Relaxed structures: I4/mcm W5Si3(100) on I41/amd CaCrO4(110)

2 cells of W5Si3(100) on 3 of CaCrO4(110), with [001] along [1-10]; the film is strained by +3.6% and −2.2% in the plane and −0.3% along its normal. The learned potential PET-MAD placed the film on the substrate, for up to three pairs of terminations. DFT then relaxed up to 6 Å on each side of the interface, with the rest of the substrate held and the rest of the film rigid, and the same atoms of each slab alone.

The interface (24 Ca, 24 Cr, 96 O, 36 Si and 60 W atoms), relaxed in r2SCAN+rVV10:
240
Lattice="-8.7021 5.3339 0 -0.553 -10.6678 0 0 0 50.4" pbc="T T F"
O -1.772 -9.353 7.26
O -2.043 -6.659 7.25
O -4.488 -4.019 7.26
O -4.759 -1.325 7.25
O -7.205 1.315 7.26
O -7.476 4.009 7.25
Cr -1.913 -8.004 8.152
Cr -4.629 -2.67 8.152
Cr -7.346 2.664 8.152
Ca -6.267 -5.335 8.328
Ca -0.281 -5.335 8.328
Ca -2.997 -0.001 8.328
O -3.272 -8.317 9.063
O -0.566 -7.688 9.078
O -5.988 -2.983 9.063
O -3.282 -2.354 9.078
O -8.705 2.351 9.063
O -5.999 2.98 9.078
O -7.947 -4.978 9.847
O -1.961 -4.978 9.847
O -4.677 0.356 9.847
O -4.588 -5.687 9.856
O -7.304 -0.353 9.856
O -1.318 -0.353 9.856
Ca -7.622 -2.667 10.727
Ca -1.636 -2.667 10.727
Ca -4.352 2.667 10.727
Cr -3.271 -5.334 10.766
Cr -5.987 0 10.766
Cr -0.001 0 10.766
O -0.802 -9.339 11.683
O -3.015 -6.664 11.679
O -3.518 -4.006 11.683
O -5.731 -1.331 11.679
O -6.235 1.328 11.683
O -8.447 4.003 11.679
O -6 -6.662 12.371
O -6.525 -4.008 12.369
O -0.539 -4.008 12.369
O -8.716 -1.328 12.371
O -2.73 -1.328 12.371
O -3.255 1.326 12.369
Ca -1.911 -8.001 13.292
Cr -6.262 -5.334 13.292
Cr -0.276 -5.334 13.292
Ca -4.628 -2.667 13.292
Cr -2.993 0 13.292
Ca -7.344 2.667 13.292
O -7.579 -5.711 14.218
O -1.593 -5.711 14.218
O -4.945 -4.957 14.218
O -4.31 -0.377 14.218
O -7.662 0.377 14.218
O -1.676 0.377 14.218
O -3.587 -7.624 14.918
O -8.937 -3.044 14.918
O -2.952 -3.044 14.918
O -6.303 -2.29 14.918
O -0.318 -2.29 14.918
O -5.668 2.29 14.918
Ca -3.269 -5.334 15.844
Cr -7.621 -2.667 15.844
Cr -1.635 -2.667 15.844
Ca -5.986 0 15.844
Ca 0 0 15.844
Cr -4.351 2.667 15.844
O -5.166 -6.656 16.77
O -7.359 -4.011 16.77
O -1.373 -4.011 16.77
O -7.882 -1.322 16.77
O -1.897 -1.322 16.77
O -4.089 1.322 16.77
O -1.649 -9.345 17.47
O -2.173 -6.656 17.47
O -4.366 -4.012 17.47
O -4.89 -1.322 17.47
O -7.082 1.322 17.47
O -7.606 4.011 17.47
Cr -1.911 -8.001 18.395
Ca -6.262 -5.334 18.395
Ca -0.276 -5.334 18.395
Cr -4.628 -2.667 18.395
Ca -2.993 0 18.395
Cr -7.344 2.667 18.395
O -3.228 -8.378 19.321
O -0.594 -7.624 19.321
O -5.945 -3.044 19.321
O -3.311 -2.29 19.321
O -8.661 2.29 19.321
O -6.027 3.044 19.321
O -4.586 -5.711 20.021
O -7.938 -4.957 20.021
O -1.952 -4.957 20.021
O -7.303 -0.377 20.021
O -1.317 -0.377 20.021
O -4.669 0.377 20.021
Cr -3.269 -5.334 20.947
Ca -7.621 -2.667 20.947
Ca -1.635 -2.667 20.947
Cr -5.986 0 20.947
Cr 0 0 20.947
Ca -4.351 2.667 20.947
O -8.432 3.971 21.826
O -0.804 -9.347 21.894
O -3.011 -6.676 21.863
O -3.521 -4.016 21.9
O -5.724 -1.338 21.856
O -6.225 1.332 21.884
O -6.533 -4.013 22.51
O -3.215 1.342 22.525
O -0.496 -4.12 22.608
O -2.675 -1.31 22.637
O -8.62 -1.443 22.655
O -5.901 -6.657 22.783
Ca -1.963 -7.992 23.397
Ca -4.601 -2.593 23.395
Cr -6.478 -5.304 23.509
Cr -8.898 -0.094 23.544
Cr -2.954 0.057 23.503
Ca -7.317 2.602 23.505
O -7.924 -5.739 24.148
O -1.512 -5.879 24.447
O -4.278 -0.267 24.413
O -1.653 0.512 24.443
O -7.609 0.324 24.487
O -5.495 -4.751 24.805
O -2.941 -3.209 24.942
O -3.71 -7.647 25.068
O -6.028 -2.168 25.138
O -0.275 -2.502 25.154
O -5.818 2.444 25.465
Ca -3.416 -5.384 25.578
Ca -0.198 -0.336 25.925
Cr -1.668 -2.909 25.967
Ca -5.928 -0.02 26.018
Cr -6.368 -3.463 26.132
Cr -4.899 -7.981 26.2
O -7.777 -4.265 26.313
O -1.495 -4.355 26.905
O -1.926 -1.633 26.94
O -4.077 1.324 27.026
O -4.792 -6.572 27.204
O -4.889 -3.936 27.199
O -7.079 -2.046 27.4
W -4.241 -5.279 28.668
W -1.518 -5.154 28.679
W -5.665 -2.811 28.703
W -8.556 -2.204 28.783
Si -2.567 -7.266 29.529
Si -7.301 -4.466 29.572
Si -3.132 -3.085 29.583
Si -7.687 -0.059 29.578
W -1.026 -9.234 30.518
W -4.893 -1.02 30.47
W -5.269 -6.675 30.567
W -0.585 -3.6 30.567
Si -0.48 -1.087 30.892
Si -2.674 0.189 30.863
Si -4.841 1.494 30.867
Si -7.013 2.893 30.905
W -5.148 -3.848 31.176
W -7.246 -2.366 31.189
W -0.75 -6.44 31.279
W -2.939 -5.166 31.254
W -3.209 -8.049 31.895
W -7.543 -5.348 31.878
W -2.649 -2.224 31.884
W -6.994 0.447 31.921
Si -4.869 -5.816 32.833
Si -1.014 -4.423 32.837
Si -9.129 -3.176 32.798
Si -5.271 -1.809 32.794
W -1.232 0.102 33.233
W -4.073 0.335 33.237
W -8.417 2.994 33.244
W -5.604 2.764 33.255
W -2.226 -6.41 33.822
W -3.65 -3.854 33.805
W -6.572 -3.71 33.802
W -8.007 -1.175 33.829
Si -3.492 -8.453 34.363
Si -7.849 -5.766 34.356
Si -2.369 -1.801 34.356
Si -6.711 0.857 34.371
W -0.762 -8.912 35.224
W -5.113 -6.245 35.224
W -0.749 -4.003 35.226
W -5.1 -1.336 35.226
Si -0.756 -6.458 35.953
Si -2.931 -5.123 35.954
Si -5.107 -3.791 35.953
Si -7.282 -2.456 35.954
W -0.48 -1.125 35.954
W -2.653 0.211 35.955
W -4.831 1.542 35.954
W -7.004 2.878 35.955
W -2.938 -7.578 36.684
W -7.289 -4.911 36.684
W -2.927 -2.67 36.682
W -7.279 -0.003 36.682
Si -1.295 -9.786 37.547
Si -5.646 -7.119 37.547
Si -0.213 -3.127 37.547
Si -4.564 -0.46 37.547
W -1.472 -5.182 38.071
W -4.39 -5.063 38.068
W -5.823 -2.515 38.071
W -8.742 -2.396 38.068
W -1.899 -0.994 38.683
W -3.415 1.421 38.682
W -6.251 1.673 38.683
W -7.766 4.088 38.682
Si -2.672 -7.156 39.084
Si -7.023 -4.489 39.084
Si -3.182 -3.095 39.081
Si -7.533 -0.428 39.081
W -1.039 -9.358 39.996
W -5.39 -6.691 39.996
W -0.475 -3.549 40.001
W -4.826 -0.882 40.001
W -0.752 -6.458 40.671
W -2.929 -5.127 40.668
W -5.103 -3.791 40.671
W -7.28 -2.459 40.668
Si -0.483 -1.118 41.036
Si -2.656 0.216 41.035
Si -4.834 1.549 41.036
Si -7.007 2.883 41.035
W -3.166 -7.938 41.373
W -7.517 -5.271 41.373
W -2.702 -2.301 41.37
W -7.054 0.366 41.37
Si -0.604 -8.656 42.388
Si -4.955 -5.989 42.388
Si -0.916 -4.264 42.381
Si -5.267 -1.597 42.381
W -2.17 -6.296 43.043
W -3.717 -3.932 43.04
W -6.521 -3.629 43.043
W -8.068 -1.265 43.04

The strained slab of I4/mcm W5Si3(100) alone (36 Si and 60 W atoms), relaxed in r2SCAN+rVV10:
96
Lattice="-8.7021 5.3339 0 -0.553 -10.6678 0 0 0 28" pbc="T T F"
W -1.691 -4.956 6.927
W -4.591 -4.8 6.928
W -6.042 -2.289 6.927
W -8.942 -2.133 6.928
Si -2.964 -7.012 7.463
Si -7.315 -4.345 7.463
Si -3.314 -2.746 7.462
Si -7.665 -0.079 7.462
W -1.206 -9.055 8.59
W -5.557 -6.388 8.59
W -0.722 -3.371 8.591
W -5.073 -0.704 8.591
Si -0.688 -0.879 8.945
Si -2.863 0.454 8.925
Si -5.039 1.788 8.945
Si -7.214 3.121 8.925
W -0.964 -6.213 9.238
W -3.14 -4.88 9.242
W -5.315 -3.545 9.238
W -7.491 -2.213 9.242
W -3.407 -7.761 9.922
W -7.758 -5.094 9.922
W -2.873 -1.998 9.922
W -7.224 0.669 9.922
Si -0.715 -8.232 10.856
Si -5.066 -5.565 10.856
Si -1.215 -4.192 10.857
Si -5.566 -1.525 10.857
W -1.462 0.33 11.295
W -4.264 0.579 11.296
W -5.813 2.996 11.295
W -8.615 3.246 11.296
W -2.429 -6.152 11.859
W -3.851 -3.607 11.859
W -6.78 -3.485 11.859
W -8.202 -0.94 11.859
Si -3.701 -8.195 12.4
Si -8.052 -5.528 12.4
Si -2.582 -1.562 12.4
Si -6.933 1.105 12.4
W -0.971 -8.667 13.268
W -5.322 -6 13.268
W -0.958 -3.758 13.271
W -5.309 -1.091 13.271
Si -0.965 -6.214 13.997
Si -3.14 -4.879 13.998
Si -5.316 -3.547 13.997
Si -7.491 -2.212 13.998
W -0.689 -0.881 13.998
W -2.862 0.456 13.999
W -5.04 1.786 13.998
W -7.213 3.123 13.999
W -3.147 -7.334 14.728
W -7.498 -4.667 14.728
W -3.136 -2.426 14.726
W -7.488 0.241 14.726
Si -1.504 -9.542 15.591
Si -5.855 -6.875 15.591
Si -0.422 -2.883 15.591
Si -4.774 -0.216 15.591
W -1.681 -4.938 16.115
W -4.599 -4.819 16.112
W -6.032 -2.271 16.115
W -8.951 -2.152 16.112
W -2.108 -0.75 16.727
W -3.624 1.665 16.726
W -6.46 1.917 16.727
W -7.975 4.332 16.726
Si -2.881 -6.912 17.128
Si -7.232 -4.245 17.128
Si -3.391 -2.851 17.125
Si -7.743 -0.184 17.125
W -1.248 -9.114 18.041
W -5.599 -6.447 18.041
W -0.684 -3.304 18.045
W -5.035 -0.638 18.045
W -0.961 -6.214 18.715
W -3.138 -4.882 18.712
W -5.312 -3.547 18.715
W -7.489 -2.215 18.712
Si -0.692 -0.874 19.08
Si -2.865 0.46 19.079
Si -5.043 1.793 19.08
Si -7.216 3.127 19.079
W -3.375 -7.694 19.417
W -7.726 -5.027 19.417
W -2.911 -2.057 19.414
W -7.263 0.61 19.414
Si -0.813 -8.411 20.432
Si -5.164 -5.744 20.432
Si -1.125 -4.019 20.425
Si -5.476 -1.353 20.425
W -2.379 -6.051 21.087
W -3.926 -3.688 21.084
W -6.73 -3.385 21.087
W -8.277 -1.021 21.084
